Relaxed structures from a DFT study of In on S's site in free-standing monolayer 2H-WS2

They can include metastable forms and reference structures, such as a clean host or a free molecule. Learned potentials proposed many of the starting structures, and made any amorphous part.

A slab (InS71W36, charge +1), relaxed in r2SCAN+rVV10:
108
Lattice="19.0199 0 0 -9.5099 16.4717 0 0 0 19" pbc="T T F"
S 0 1.83 7.141
S 3.168 1.849 7.24
S 15.854 1.851 7.238
S -1.601 4.562 7.238
S 1.599 4.562 7.24
S -7.943 15.549 7.24
S 7.945 15.55 7.239
S 6.336 1.838 7.296
S 9.51 1.835 7.304
S 12.684 1.838 7.294
S 4.759 4.577 7.296
S 7.925 4.577 7.308
S 11.094 4.577 7.307
S 14.261 4.578 7.293
S -3.176 7.314 7.294
S 0 7.321 7.279
S 3.175 7.312 7.296
S 6.342 7.319 7.308
S 9.509 7.321 7.311
S 12.677 7.32 7.307
S -4.76 10.064 7.304
S -1.588 10.064 7.295
S 1.588 10.063 7.295
S 4.76 10.063 7.304
S 7.926 10.064 7.308
S 11.093 10.065 7.308
S -6.349 12.81 7.296
S -3.174 12.81 7.296
S 0 12.811 7.296
S 3.174 12.81 7.295
S 6.35 12.811 7.295
S 9.51 12.806 7.295
S -4.755 15.556 7.28
S -1.585 15.56 7.296
S 1.586 15.56 7.295
S 4.756 15.556 7.278
W 0.001 0.073 8.748
W -1.521 2.709 8.748
W 1.521 2.707 8.748
W 3.139 0.017 8.809
W 15.882 0.019 8.807
W 4.734 2.748 8.85
W 14.286 2.748 8.847
W -0.001 5.454 8.808
W 3.161 5.47 8.849
W 15.857 5.472 8.847
W 7.938 13.744 8.849
W 11.083 13.743 8.85
W 6.331 0.005 8.853
W 9.511 0.002 8.861
W 12.691 0.005 8.851
W 7.92 2.745 8.867
W 11.101 2.745 8.866
W 6.336 5.488 8.87
W 9.51 5.49 8.873
W 12.683 5.488 8.868
W -4.753 8.231 8.866
W -1.585 8.225 8.851
W 1.584 8.224 8.852
W 4.752 8.23 8.867
W 7.924 8.236 8.874
W 11.095 8.236 8.873
W -6.343 10.986 8.867
W -3.172 10.98 8.861
W 0 10.977 8.857
W 3.172 10.98 8.861
W 6.343 10.986 8.867
W 9.51 10.985 8.869
W -4.765 13.732 8.853
W -1.588 13.728 8.857
W 1.589 13.728 8.856
W 4.765 13.733 8.851
S 3.076 1.828 10.367
S 6.317 1.829 10.419
S 9.511 1.828 10.427
S 12.704 1.829 10.417
S 15.945 1.828 10.365
S -1.537 4.495 10.366
S 1.534 4.494 10.366
S 4.739 4.566 10.422
S 7.921 4.572 10.434
S 11.1 4.572 10.433
S 14.28 4.566 10.419
S -3.158 7.301 10.417
S 0 7.281 10.396
S 3.157 7.301 10.418
S 6.334 7.318 10.434
S 9.51 7.32 10.437
S 12.685 7.318 10.433
S -4.754 10.066 10.427
S -1.583 10.056 10.418
S 1.583 10.056 10.418
S 4.754 10.067 10.427
S 7.924 10.072 10.434
S 11.095 10.071 10.434
S -6.351 12.832 10.419
S -3.177 12.817 10.418
S 0.001 12.811 10.418
S 3.178 12.818 10.417
S 6.351 12.833 10.418
S 9.51 12.829 10.422
S -7.97 15.64 10.367
S -4.788 15.575 10.397
S -1.593 15.559 10.418
S 1.595 15.559 10.417
S 4.79 15.576 10.395
S 7.971 15.641 10.365
In 0.066 1.832 11.859

A slab (InS71W36, net moment 1 μB), relaxed in r2SCAN+rVV10:
108
Lattice="19.0199 0 0 -9.5099 16.4717 0 0 0 19" pbc="T T F"
S 0.015 1.825 7.263
S 3.18 1.838 7.341
S 1.603 4.602 7.324
S 7.916 15.529 7.327
S -7.934 15.551 7.348
S 6.344 1.836 7.402
S 9.514 1.835 7.419
S 12.688 1.838 7.41
S 15.864 1.846 7.359
S -1.591 4.551 7.363
S 4.769 4.581 7.39
S 7.935 4.577 7.419
S 11.103 4.576 7.427
S 14.27 4.573 7.416
S -3.173 7.308 7.414
S -0.004 7.331 7.383
S 3.178 7.33 7.391
S 6.349 7.322 7.412
S 9.519 7.318 7.427
S 12.685 7.315 7.43
S -4.758 10.06 7.424
S -1.593 10.067 7.41
S 1.582 10.071 7.4
S 4.757 10.065 7.405
S 7.93 10.061 7.414
S 11.099 10.06 7.423
S -6.346 12.808 7.408
S -3.177 12.811 7.413
S -0.008 12.813 7.408
S 3.163 12.809 7.399
S 6.338 12.8 7.393
S 9.512 12.8 7.396
S -4.76 15.558 7.395
S -1.589 15.56 7.41
S 1.578 15.56 7.406
S 4.741 15.551 7.379
W 18.961 0.041 8.844
W 1.54 2.772 8.836
W 3.137 0.022 8.92
W -1.497 2.68 8.88
W 4.739 2.752 8.943
W 0.012 5.47 8.914
W 3.167 5.487 8.938
W 7.925 13.733 8.942
W 11.079 13.742 8.949
W 6.358 16.47 8.912
W 6.328 0.006 8.964
W 9.507 0.001 8.975
W 12.686 0 8.96
W 7.922 2.745 8.978
W 11.105 2.743 8.983
W 14.293 2.739 8.964
W -3.151 5.466 8.966
W 6.341 5.491 8.971
W 9.515 5.488 8.989
W 12.692 5.483 8.99
W -4.748 8.228 8.987
W -1.582 8.228 8.965
W 1.585 8.232 8.953
W 4.755 8.235 8.967
W 7.928 8.235 8.982
W 11.1 8.234 8.992
W -6.342 10.986 8.983
W -3.173 10.982 8.979
W -0.002 10.98 8.968
W 3.169 10.981 8.964
W 6.34 10.982 8.968
W 9.51 10.983 8.976
W -4.767 13.735 8.967
W -1.591 13.729 8.973
W 1.583 13.727 8.966
W 4.756 13.727 8.952
S 6.312 1.835 10.524
S 9.51 1.828 10.541
S 12.708 1.822 10.531
S 15.946 1.806 10.482
S 3.076 1.853 10.461
S -1.517 4.491 10.479
S 1.556 4.53 10.474
S 4.738 4.571 10.514
S 7.919 4.573 10.542
S 14.293 4.557 10.538
S -3.149 7.297 10.535
S 0.006 7.29 10.503
S 3.161 7.307 10.516
S 6.334 7.319 10.537
S -4.753 10.067 10.545
S -1.582 10.059 10.532
S 1.584 10.058 10.524
S 4.752 10.067 10.529
S 7.922 10.072 10.539
S 11.093 10.073 10.547
S -6.359 12.837 10.529
S -3.181 12.82 10.535
S -0.001 12.812 10.531
S 3.175 12.815 10.523
S 6.345 12.826 10.517
S 9.504 12.831 10.519
S -7.995 15.639 10.462
S -4.795 15.581 10.508
S -1.598 15.562 10.533
S 1.592 15.557 10.529
S 4.78 15.565 10.501
S 7.941 15.609 10.478
S 11.104 4.568 10.55
S 9.51 7.32 10.551
S 12.69 7.315 10.553
In 0.075 1.804 11.737

A slab (InS71W36, net moment 1 μB), relaxed in HSE06:
108
Lattice="18.9535 0 0 -9.4768 16.4142 0 0 0 19" pbc="T T F"
S 0.015 1.818 7.239
S 3.169 1.831 7.31
S 15.81 1.841 7.327
S -1.585 4.533 7.332
S 1.598 4.586 7.293
S -0.004 7.305 7.349
S -7.907 15.497 7.319
S 4.725 15.497 7.344
S 7.889 15.475 7.296
S 6.32 1.83 7.367
S 9.481 1.829 7.381
S 12.644 1.832 7.374
S 4.751 4.565 7.357
S 7.906 4.561 7.381
S 11.064 4.56 7.389
S 14.221 4.557 7.38
S -3.161 7.282 7.377
S 3.167 7.304 7.357
S 6.326 7.297 7.375
S 9.484 7.293 7.388
S 12.64 7.29 7.391
S -4.742 10.025 7.385
S -1.587 10.032 7.372
S 1.576 10.035 7.363
S 4.74 10.03 7.369
S 7.901 10.026 7.377
S 11.059 10.025 7.385
S -6.325 12.764 7.372
S -3.167 12.767 7.375
S -0.008 12.769 7.37
S 3.152 12.765 7.362
S 6.316 12.757 7.358
S 9.479 12.756 7.363
S -4.745 15.505 7.361
S -1.584 15.506 7.373
S 1.573 15.506 7.369
W 18.895 0.037 8.813
W -1.496 2.673 8.848
W 1.539 2.764 8.804
W 3.127 0.021 8.885
W 6.306 0.006 8.924
W 9.474 0.002 8.932
W 12.641 0 8.919
W 4.723 2.743 8.906
W 7.894 2.736 8.936
W 11.066 2.733 8.941
W 14.242 2.731 8.925
W -3.141 5.447 8.927
W 0.011 5.453 8.878
W 3.156 5.469 8.902
W 6.319 5.472 8.931
W 9.482 5.469 8.946
W 12.647 5.465 8.947
W -4.732 8.199 8.944
W -1.577 8.2 8.923
W 1.58 8.204 8.913
W 4.738 8.207 8.927
W 7.9 8.207 8.94
W 11.061 8.205 8.948
W -6.321 10.947 8.94
W -3.162 10.943 8.936
W -0.003 10.942 8.926
W 3.157 10.943 8.923
W 6.318 10.944 8.928
W 9.476 10.944 8.934
W -4.75 13.686 8.926
W -1.586 13.682 8.93
W 1.577 13.68 8.924
W 4.739 13.679 8.912
W 7.897 13.685 8.906
W 11.041 13.693 8.912
W 6.334 16.412 8.875
S 3.07 1.846 10.423
S 15.885 1.798 10.441
S -1.514 4.481 10.439
S 1.551 4.52 10.435
S -7.965 15.579 10.424
S 7.908 15.552 10.44
S 6.292 1.828 10.48
S 9.477 1.822 10.494
S 12.661 1.816 10.486
S 14.24 4.543 10.494
S 4.723 4.557 10.472
S 7.892 4.558 10.496
S 11.064 4.553 10.503
S -3.139 7.274 10.489
S 0.005 7.268 10.459
S 3.151 7.284 10.472
S 6.312 7.295 10.491
S 9.477 7.295 10.503
S 12.645 7.29 10.505
S -4.737 10.032 10.498
S -1.577 10.024 10.485
S 1.578 10.024 10.478
S 4.735 10.033 10.484
S 7.894 10.036 10.493
S 11.055 10.037 10.499
S -6.335 12.79 10.485
S -3.169 12.775 10.488
S -0.002 12.767 10.484
S 3.162 12.77 10.477
S 6.321 12.78 10.473
S 9.47 12.784 10.477
S -4.776 15.525 10.465
S -1.592 15.507 10.486
S 1.585 15.503 10.482
S 4.76 15.51 10.457
In 0.072 1.798 11.761

A slab (InS71W36, charge -1, net moment 2 μB), relaxed in r2SCAN+rVV10:
108
Lattice="19.0199 0 0 -9.5099 16.4717 0 0 0 19" pbc="T T F"
S 0.001 1.83 7.377
S 3.183 1.829 7.419
S 15.839 1.829 7.418
S -1.59 4.587 7.418
S 1.59 4.586 7.419
S -7.917 15.547 7.419
S 7.919 15.546 7.419
S 6.343 1.831 7.467
S 9.51 1.831 7.477
S 12.678 1.831 7.466
S 4.758 4.577 7.464
S 7.926 4.575 7.479
S 11.094 4.575 7.478
S 14.262 4.577 7.463
S -3.172 7.323 7.466
S 0.001 7.327 7.456
S 3.173 7.322 7.467
S 6.341 7.321 7.479
S 9.51 7.321 7.482
S 12.68 7.321 7.478
S -4.755 10.066 7.477
S -1.585 10.069 7.471
S 1.587 10.069 7.471
S 4.757 10.065 7.477
S 7.925 10.065 7.479
S 11.096 10.065 7.479
S -6.339 12.808 7.466
S -3.167 12.809 7.471
S 0.001 12.811 7.473
S 3.169 12.809 7.471
S 6.341 12.808 7.466
S 9.511 12.808 7.464
S -4.749 15.553 7.457
S -1.582 15.556 7.471
S 1.583 15.556 7.471
S 4.751 15.553 7.457
W 0 0.028 8.94
W -1.56 2.732 8.939
W 1.562 2.73 8.939
W 3.156 0.009 8.995
W 6.338 0 9.027
W 9.511 -0.001 9.036
W 12.684 0 9.026
W 15.866 0.008 8.994
W 4.743 2.742 9.015
W 7.922 2.743 9.038
W 11.099 2.743 9.037
W 14.278 2.742 9.013
W -3.161 5.482 9.013
W 0 5.473 8.994
W 3.161 5.481 9.015
W 6.336 5.488 9.037
W 9.51 5.489 9.043
W 12.684 5.488 9.036
W -4.751 8.234 9.037
W -1.583 8.233 9.026
W 1.584 8.233 9.026
W 4.752 8.234 9.038
W 7.924 8.236 9.043
W 11.097 8.236 9.043
W -6.339 10.985 9.038
W -3.168 10.981 9.036
W 0.001 10.98 9.034
W 3.17 10.982 9.036
W 6.341 10.985 9.038
W 9.511 10.985 9.036
W -7.927 13.738 9.014
W -4.756 13.729 9.027
W -1.585 13.726 9.035
W 1.587 13.727 9.035
W 4.758 13.729 9.026
W 7.929 13.738 9.015
S 3.105 1.83 10.553
S 6.321 1.828 10.59
S 9.511 1.828 10.599
S 12.7 1.828 10.589
S 15.916 1.831 10.552
S -1.553 4.519 10.552
S 1.552 4.518 10.552
S 4.738 4.565 10.584
S 7.92 4.572 10.601
S 11.101 4.572 10.601
S 14.283 4.565 10.582
S -3.158 7.305 10.589
S 0 7.296 10.574
S 3.159 7.304 10.589
S 6.335 7.317 10.602
S 9.511 7.32 10.605
S 12.686 7.317 10.601
S -4.752 10.067 10.599
S -1.583 10.06 10.595
S 1.584 10.06 10.595
S 4.754 10.067 10.6
S 7.926 10.072 10.601
S 11.096 10.072 10.601
S -6.347 12.829 10.589
S -3.173 12.815 10.595
S 0.001 12.811 10.597
S 3.176 12.816 10.595
S 6.349 12.829 10.589
S 9.511 12.831 10.583
S -7.958 15.613 10.552
S -4.775 15.568 10.575
S -1.59 15.558 10.595
S 1.592 15.558 10.595
S 4.777 15.569 10.574
S 7.959 15.613 10.553
In 0.001 1.83 11.623

A slab (InS71W36, charge -1), relaxed in r2SCAN+rVV10:
108
Lattice="19.0199 0 0 -9.5099 16.4717 0 0 0 19" pbc="T T F"
S 0.019 1.844 7.352
S 3.215 1.832 7.395
S 15.829 1.83 7.412
S -1.577 4.532 7.447
S 1.608 4.606 7.398
S 4.781 4.59 7.44
S 4.724 15.538 7.432
S 7.92 15.544 7.418
S 6.36 1.832 7.45
S 9.516 1.831 7.467
S 12.675 1.831 7.461
S 7.944 4.582 7.469
S 11.107 4.579 7.481
S 14.274 4.573 7.476
S -3.167 7.302 7.482
S -0.003 7.314 7.455
S 3.181 7.334 7.452
S 6.355 7.334 7.47
S 9.524 7.33 7.487
S 12.688 7.321 7.493
S -4.76 10.063 7.493
S -1.594 10.057 7.478
S 1.579 10.062 7.465
S 4.76 10.07 7.47
S 7.935 10.076 7.483
S 11.099 10.075 7.495
S -6.355 12.824 7.483
S -3.18 12.806 7.478
S -0.012 12.802 7.468
S 3.158 12.8 7.46
S 6.342 12.809 7.465
S 9.513 12.824 7.48
S 1.57 15.549 7.458
S -7.96 15.587 7.45
S -4.758 15.554 7.453
S -1.589 15.55 7.463
W 1.608 2.747 8.896
W 3.166 0.043 8.988
W 6.335 0.002 9.017
W 18.904 0.105 8.963
W 17.452 2.593 8.955
W 7.93 2.746 9.027
W 11.1 2.741 9.034
W 14.274 2.729 9.02
W 4.764 2.753 8.99
W -3.149 5.457 9.028
W 0.032 5.459 8.99
W 3.182 5.49 8.991
W 6.352 5.497 9.022
W 9.52 5.493 9.042
W 12.693 5.483 9.047
W -1.579 8.219 9.034
W 1.585 8.227 9.019
W 4.758 8.238 9.028
W 7.932 8.244 9.043
W -3.172 10.979 9.046
W -0.004 10.974 9.033
W 3.166 10.976 9.028
W 6.34 10.988 9.036
W 9.51 10.998 9.05
W -4.764 13.739 9.034
W -1.592 13.725 9.032
W 1.577 13.72 9.024
W 4.745 13.723 9.015
W 7.918 13.746 9.024
W -7.942 13.764 9.031
W -0.005 16.469 9.026
W 3.161 16.464 9.014
W 6.317 16.461 8.98
W -4.744 8.227 9.053
W 11.103 8.241 9.055
W -6.341 10.996 9.054
S 3.128 1.859 10.538
S -1.525 4.449 10.532
S 1.59 4.514 10.535
S -7.998 15.676 10.534
S 6.327 1.834 10.576
S 9.509 1.825 10.591
S 12.691 1.816 10.585
S 15.887 1.777 10.573
S 4.755 4.574 10.563
S 7.926 4.574 10.593
S 11.104 4.567 10.604
S 14.29 4.551 10.595
S -3.147 7.287 10.601
S 0.011 7.279 10.574
S 3.168 7.304 10.577
S 6.34 7.321 10.594
S 9.514 7.323 10.609
S 12.691 7.314 10.613
S -4.752 10.067 10.612
S -1.581 10.052 10.599
S 1.583 10.052 10.589
S 4.751 10.067 10.593
S 7.923 10.078 10.606
S 11.095 10.079 10.615
S -6.356 12.849 10.602
S -3.178 12.819 10.599
S -0.004 12.808 10.592
S 3.165 12.809 10.584
S 6.334 12.829 10.588
S 9.503 12.848 10.598
S -4.781 15.585 10.573
S -1.596 15.56 10.588
S 1.581 15.552 10.583
S 4.749 15.554 10.567
S 7.899 15.623 10.574
In 0.135 1.911 11.648

A slab (InS71W36, charge -1, net moment 2 μB), relaxed in HSE06:
108
Lattice="18.9535 0 0 -9.4768 16.4142 0 0 0 19" pbc="T T F"
S 0 1.824 7.36
S 3.173 1.822 7.398
S 6.321 1.825 7.445
S 12.632 1.825 7.444
S 15.781 1.822 7.398
S -1.585 4.572 7.398
S 1.585 4.572 7.398
S 4.742 4.561 7.443
S 14.212 4.562 7.442
S -3.162 7.298 7.444
S 0 7.301 7.436
S 3.162 7.297 7.445
S -1.58 10.034 7.449
S 1.58 10.034 7.449
S -6.317 12.763 7.445
S -3.157 12.765 7.449
S 3.157 12.765 7.449
S 6.318 12.763 7.445
S 9.477 12.762 7.443
S -7.889 15.491 7.399
S -4.733 15.499 7.436
S -1.577 15.502 7.449
S 1.577 15.502 7.449
S 4.733 15.499 7.435
S 7.889 15.491 7.398
S 9.477 1.825 7.455
S 7.898 4.56 7.457
S 11.055 4.56 7.457
S 6.319 7.296 7.457
S 9.477 7.295 7.461
S 12.635 7.296 7.457
S -4.739 10.03 7.455
S 4.739 10.03 7.455
S 7.897 10.03 7.457
S 11.057 10.03 7.457
S 0 12.767 7.451
W 0 0.023 8.915
W -1.56 2.725 8.914
W 1.56 2.724 8.915
W 3.145 0.008 8.969
W 6.315 0 9
W 9.477 -0.001 9.009
W 12.639 0 9
W 15.809 0.008 8.969
W 4.728 2.733 8.989
W 7.894 2.734 9.011
W 11.059 2.734 9.011
W 14.226 2.733 8.988
W -3.151 5.464 8.988
W 0 5.455 8.969
W 3.151 5.464 8.989
W 6.315 5.47 9.01
W 9.477 5.47 9.017
W 12.639 5.47 9.01
W -4.735 8.205 9.011
W -1.578 8.205 9
W 1.579 8.205 9
W 4.735 8.205 9.011
W 7.896 8.208 9.017
W 11.057 8.208 9.017
W -6.318 10.946 9.011
W -3.158 10.943 9.009
W 0 10.942 9.008
W 3.158 10.943 9.009
W 6.318 10.946 9.011
W 9.477 10.946 9.01
W -7.9 13.689 8.989
W -4.74 13.681 9
W -1.58 13.679 9.008
W 1.58 13.679 9.008
W 4.74 13.681 9
W 7.9 13.689 8.989
S 3.098 1.824 10.524
S 15.855 1.824 10.523
S -1.55 4.507 10.523
S 1.549 4.507 10.523
S 0 7.272 10.544
S -4.758 15.514 10.544
S 4.759 15.514 10.543
S -7.928 15.555 10.523
S 7.928 15.555 10.523
S 6.3 1.822 10.559
S 9.477 1.822 10.568
S 12.654 1.822 10.558
S 4.722 4.55 10.553
S 7.892 4.556 10.57
S 11.062 4.556 10.57
S 14.231 4.55 10.552
S -3.148 7.28 10.558
S 3.149 7.28 10.558
S 6.312 7.292 10.57
S 9.477 7.295 10.574
S 12.641 7.292 10.57
S -4.736 10.032 10.568
S -1.578 10.025 10.564
S 1.578 10.025 10.564
S 4.737 10.032 10.568
S 7.897 10.037 10.57
S 11.057 10.037 10.57
S -6.325 12.783 10.558
S -3.163 12.771 10.564
S 0 12.767 10.566
S 3.164 12.771 10.564
S 6.326 12.783 10.558
S 9.477 12.785 10.553
S -1.585 15.504 10.564
S 1.586 15.504 10.564
In 0 1.824 11.64

A slab (InS71W36, charge -1), relaxed in HSE06:
108
Lattice="18.9535 0 0 -9.4768 16.4142 0 0 0 19" pbc="T T F"
S 0.017 1.837 7.338
S 3.206 1.825 7.378
S 6.338 1.826 7.432
S 9.482 1.825 7.449
S 12.631 1.826 7.444
S 15.773 1.826 7.394
S -1.572 4.514 7.433
S 1.603 4.592 7.382
S 4.766 4.575 7.422
S -0.003 7.288 7.438
S 3.17 7.309 7.434
S 1.573 10.027 7.447
S -0.013 12.757 7.449
S 3.146 12.755 7.441
S 6.32 12.764 7.447
S -7.934 15.535 7.436
S -4.743 15.5 7.435
S -1.584 15.496 7.444
S 1.564 15.495 7.439
S 4.705 15.482 7.412
S 7.893 15.489 7.4
S 7.917 4.567 7.452
S 11.068 4.564 7.464
S 14.224 4.558 7.46
S -3.157 7.276 7.465
S 6.334 7.309 7.453
S 9.491 7.305 7.471
S 12.643 7.296 7.477
S -4.745 10.028 7.476
S -1.589 10.021 7.461
S 4.743 10.035 7.452
S 7.907 10.041 7.466
S 11.059 10.039 7.478
S -6.335 12.779 7.466
S -3.171 12.761 7.46
S 9.48 12.778 7.464
W 18.835 0.102 8.943
W 17.387 2.584 8.936
W 1.605 2.739 8.875
W 3.156 0.043 8.967
W 6.313 0.003 8.994
W 4.749 2.745 8.968
W 7.903 2.737 9.004
W 11.06 2.732 9.012
W 14.224 2.72 9
W -3.14 5.438 9.008
W 0.032 5.441 8.969
W 3.172 5.473 8.969
W 6.33 5.478 9
W 9.487 5.474 9.021
W 12.647 5.464 9.026
W -4.728 8.198 9.032
W -1.574 8.19 9.013
W 1.58 8.198 8.996
W 4.742 8.21 9.006
W 7.905 8.216 9.022
W 11.064 8.213 9.034
W -3.162 10.94 9.023
W -0.005 10.935 9.01
W 3.154 10.938 9.005
W 6.317 10.95 9.014
W -6.32 10.957 9.032
W 9.477 10.959 9.028
W -7.915 13.715 9.01
W -4.749 13.691 9.012
W -1.587 13.677 9.009
W 1.57 13.672 9
W 4.727 13.674 8.991
W 7.89 13.698 9.003
W -0.006 16.411 9.002
W 3.149 16.406 8.99
W 6.293 16.403 8.955
S 6.306 1.828 10.548
S 15.827 1.766 10.547
S 3.122 1.853 10.512
S -1.521 4.436 10.506
S 1.587 4.501 10.509
S 4.739 4.559 10.537
S 0.011 7.254 10.547
S -4.764 15.531 10.546
S 4.731 15.499 10.538
S -7.968 15.619 10.508
S 7.865 15.568 10.548
S 9.476 1.819 10.564
S 12.645 1.809 10.558
S 14.239 4.536 10.57
S 7.898 4.558 10.566
S 11.064 4.551 10.578
S -3.137 7.262 10.575
S 3.157 7.279 10.55
S 6.318 7.296 10.567
S 9.48 7.297 10.583
S 12.646 7.288 10.588
S -4.736 10.032 10.586
S -1.576 10.018 10.572
S 1.577 10.017 10.561
S 4.734 10.032 10.566
S 7.894 10.043 10.58
S 11.056 10.044 10.589
S -6.334 12.804 10.576
S -3.167 12.775 10.571
S -0.005 12.763 10.564
S 3.153 12.765 10.556
S 6.31 12.785 10.56
S 9.469 12.802 10.573
S -1.591 15.506 10.56
S 1.575 15.498 10.555
In 0.137 1.903 11.662

A slab (InS71W36, charge -1), relaxed in HSE06:
108
Lattice="18.9535 0 0 -9.4768 16.4142 0 0 0 19" pbc="T T F"
S -0.018 1.835 7.336
S 3.178 1.826 7.393
S 6.322 1.826 7.441
S 9.472 1.825 7.446
S 12.618 1.826 7.429
S 15.752 1.826 7.377
S 1.572 4.512 7.431
S -1.602 4.594 7.378
S 11.038 4.566 7.448
S 14.189 4.575 7.419
S -3.17 7.309 7.429
S 0.004 7.288 7.433
S 12.621 7.308 7.448
S -4.742 10.034 7.446
S -1.572 10.027 7.441
S -6.319 12.763 7.442
S -3.145 12.755 7.436
S 0.014 12.758 7.445
S -7.891 15.486 7.395
S -4.704 15.483 7.408
S -1.563 15.496 7.435
S 1.586 15.497 7.441
S 4.746 15.502 7.433
S 7.935 15.534 7.432
S 4.729 4.557 7.458
S 7.886 4.563 7.46
S 3.157 7.274 7.461
S 6.311 7.295 7.472
S 9.463 7.303 7.466
S 1.59 10.022 7.456
S 4.745 10.027 7.471
S 7.894 10.038 7.473
S 11.047 10.04 7.461
S 3.172 12.761 7.456
S 6.335 12.779 7.461
S 9.474 12.777 7.458
W 0.122 0.096 8.938
W 1.561 2.582 8.936
W 17.354 2.745 8.873
W 12.643 0.003 8.991
W 15.802 0.043 8.965
W 4.729 2.72 8.997
W 7.893 2.732 9.008
W 11.052 2.737 9
W 14.207 2.745 8.965
W -0.032 5.442 8.965
W 3.139 5.437 9.005
W 6.306 5.464 9.022
W 9.467 5.473 9.017
W 12.624 5.478 8.996
W 15.782 5.473 8.965
W -4.741 8.21 9.001
W -1.579 8.199 8.992
W 1.575 8.19 9.008
W 4.729 8.198 9.027
W 7.89 8.212 9.029
W 11.05 8.215 9.017
W -6.316 10.949 9.009
W -3.153 10.938 8.999
W 0.005 10.936 9.005
W 3.163 10.94 9.019
W 6.321 10.956 9.028
W 9.477 10.958 9.023
W -7.889 13.696 8.998
W -4.726 13.674 8.987
W -1.569 13.672 8.995
W 1.588 13.677 9.005
W 4.75 13.691 9.008
W 7.917 13.713 9.006
W -6.293 16.4 8.952
W -3.148 16.406 8.986
W 0.007 16.411 8.999
S 3.125 1.765 10.545
S 12.649 1.829 10.545
S 15.836 1.855 10.509
S 1.52 4.437 10.504
S -1.586 4.505 10.508
S 14.215 4.559 10.533
S -3.157 7.28 10.546
S -0.011 7.256 10.543
S -4.73 15.498 10.534
S 4.766 15.531 10.543
S -7.863 15.564 10.545
S 7.972 15.616 10.505
S 6.309 1.808 10.555
S 9.479 1.819 10.56
S 4.714 4.535 10.567
S 7.89 4.55 10.574
S 11.056 4.558 10.562
S 3.137 7.262 10.571
S 6.308 7.288 10.584
S 9.474 7.297 10.578
S 12.637 7.296 10.563
S -4.733 10.032 10.561
S -1.576 10.018 10.556
S 1.577 10.018 10.567
S 4.737 10.032 10.581
S 7.898 10.043 10.584
S 11.06 10.042 10.574
S -6.309 12.783 10.555
S -3.152 12.764 10.551
S 0.006 12.763 10.559
S 3.168 12.775 10.567
S 6.335 12.803 10.572
S 9.485 12.8 10.568
S -1.574 15.497 10.551
S 1.592 15.506 10.556
In -0.136 1.903 11.664

A slab (InS71W36, charge -2, net moment 1 μB), relaxed in r2SCAN+rVV10:
108
Lattice="19.0199 0 0 -9.5099 16.4717 0 0 0 19" pbc="T T F"
S 0.007 1.836 7.456
S 3.203 1.826 7.463
S 6.354 1.828 7.502
S 9.513 1.829 7.514
S 12.674 1.827 7.507
S 15.826 1.818 7.469
S -1.578 4.564 7.486
S 1.596 4.595 7.466
S 4.768 4.582 7.497
S 7.934 4.578 7.515
S 11.1 4.576 7.52
S 14.269 4.573 7.512
S -3.167 7.314 7.515
S 0 7.315 7.505
S 3.175 7.329 7.503
S 6.347 7.328 7.517
S 9.516 7.326 7.525
S 12.684 7.322 7.525
S -4.756 10.066 7.525
S -1.588 10.063 7.517
S 1.582 10.065 7.512
S 4.756 10.069 7.516
S 7.929 10.073 7.523
S 11.097 10.072 7.527
S -6.345 12.819 7.517
S -3.172 12.807 7.517
S -0.005 12.806 7.514
S 3.161 12.804 7.51
S 6.338 12.811 7.511
S 9.511 12.821 7.517
S 1.575 15.549 7.508
S 4.736 15.545 7.492
S -7.931 15.572 7.49
S -4.753 15.555 7.502
S -1.584 15.551 7.51
S 7.909 15.55 7.476
W 3.17 0.028 9.048
W 18.97 0.047 9.022
W 1.607 2.742 8.986
W 4.761 2.743 9.048
W 17.432 2.677 9.012
W 0.017 5.467 9.048
W 3.17 5.491 9.048
W 6.326 16.469 9.044
W 7.928 2.743 9.074
W 11.097 2.74 9.077
W 14.269 2.732 9.06
W -3.155 5.474 9.062
W 6.345 5.493 9.07
W 9.515 5.491 9.082
W 12.688 5.486 9.08
W -4.747 8.232 9.085
W -1.58 8.229 9.074
W 1.584 8.233 9.068
W 4.754 8.238 9.076
W 7.928 8.241 9.083
W 11.1 8.24 9.088
W -6.338 10.99 9.086
W -3.169 10.98 9.082
W -0.002 10.977 9.077
W 3.166 10.979 9.076
W 6.338 10.987 9.08
W 9.51 10.994 9.083
W -4.755 13.732 9.074
W -1.587 13.724 9.076
W 1.579 13.722 9.074
W 4.745 13.724 9.067
W 7.918 13.742 9.065
W -7.93 13.751 9.067
W -3.169 16.469 9.066
W -0.003 16.467 9.074
W 3.163 16.464 9.065
S 3.133 1.846 10.606
S 6.331 1.828 10.627
S 9.51 1.826 10.637
S 12.689 1.821 10.631
S 15.885 1.806 10.62
S -1.552 4.498 10.599
S 1.58 4.521 10.601
S 4.748 4.57 10.614
S 7.924 4.574 10.637
S 11.102 4.57 10.641
S 14.285 4.559 10.627
S -3.154 7.3 10.637
S 0.005 7.292 10.621
S 3.163 7.308 10.628
S 6.338 7.32 10.638
S 9.512 7.322 10.646
S 12.688 7.316 10.645
S -4.752 10.067 10.646
S -1.583 10.057 10.64
S 1.583 10.057 10.637
S 4.752 10.067 10.639
S 7.925 10.076 10.644
S 11.096 10.076 10.647
S -6.348 12.836 10.638
S -3.173 12.815 10.64
S -0.002 12.808 10.639
S 3.166 12.81 10.635
S 6.338 12.827 10.633
S 9.507 12.841 10.632
S -7.964 15.629 10.603
S -4.77 15.572 10.621
S -1.59 15.557 10.636
S 1.583 15.553 10.634
S 4.754 15.557 10.621
S 7.923 15.609 10.621
In 0.038 1.861 11.544
